Crystal record: Cu2MnF6 (C2/m)

Cu2MnF6 was modelled from Ag2MnF6 (C2/m; itself a constructed crystal) by replacing Ag by Cu.

How was it computed?
The geometry is from PBEsol (our DFT code, 420 eV cutoff) under symmetry constraints. Values from the machine-learned potential PET-OMat-S follow a separate relaxation.

Computing times, on virtual CPUs of a shared AMD EPYC server
Method | k-points | One run
PBEsol (our DFT code) | 6×6×6 | 67 s on 1 CPU
r2SCAN (Quantum ESPRESSO) | 6×6×6 | not given
MGGAC (VASP) | 6×6×6 | not given
PET-OMat-S | n/a | under 1 s on 1 CPU
One run is the wall time to compute the 9-atom cell from scratch, at fixed geometry with those k-points, plus any analysis of its bands, orbitals and charges, which differs between methods.

A machine-learned potential finds that this structure, once disturbed, distorts and gains at least 12 meV per atom. PBEsol often misses the gap of magnetic compounds like this one. The formation energy's elemental references include antiferromagnetic fcc Mn. The density of states is a broadened average over interpolated bands, and can be 20% or more from the value at the Fermi level itself. Bulk Cu2MnF6 was computed with parallel spins. At its relaxed geometry under PBEsol, one antiparallel start ends about 35 meV per magnetic atom higher, and no other order was tried.

Where are the atoms?
The crystal is monoclinic (C2/m). Its primitive cell in extended XYZ format, in Å:
9
Lattice="2.5074 -4.3841 0.0241 2.5074 4.3841 0.0241 -0.1334 0 4.5719" pbc="T T T"
F 1.511 0 1.2
F 3.371 0 3.421
F 0.708 1.368 3.427
F 4.173 -1.368 1.194
F 4.173 1.368 1.194
F 0.708 -1.368 3.427
Mn -0.067 0 2.286
Cu 2.507 -1.44 0.024
Cu 2.507 1.44 0.024

What does the calculation predict?
Property | Method and value
Formation energy (eV/atom) | PBEsol gives −1.787
Spin moment per atom (μB) | PBEsol gives 0.33
Volume per atom (Å³) | PBEsol gives 11.17, PET-OMat-S gives 12.27
Density of states at E_F (states/eV per atom) | PBEsol gives 0.41

It has no band gap in PBEsol, and the states at the Fermi level are mainly Cu d. MGGAC in the program VASP disagrees on the density of states at E_F, giving 0.74 states/eV per atom. The hybrid HSE06 in our DFT code has no result, as its electronic state failed the program's own checks. PBEsol+DMFT in the program w2dynamics has no result, as it moved more charge than its fixed density allows.

What is known of its stability?
At 0 K, PBEsol finds almost no stiffness against one strain.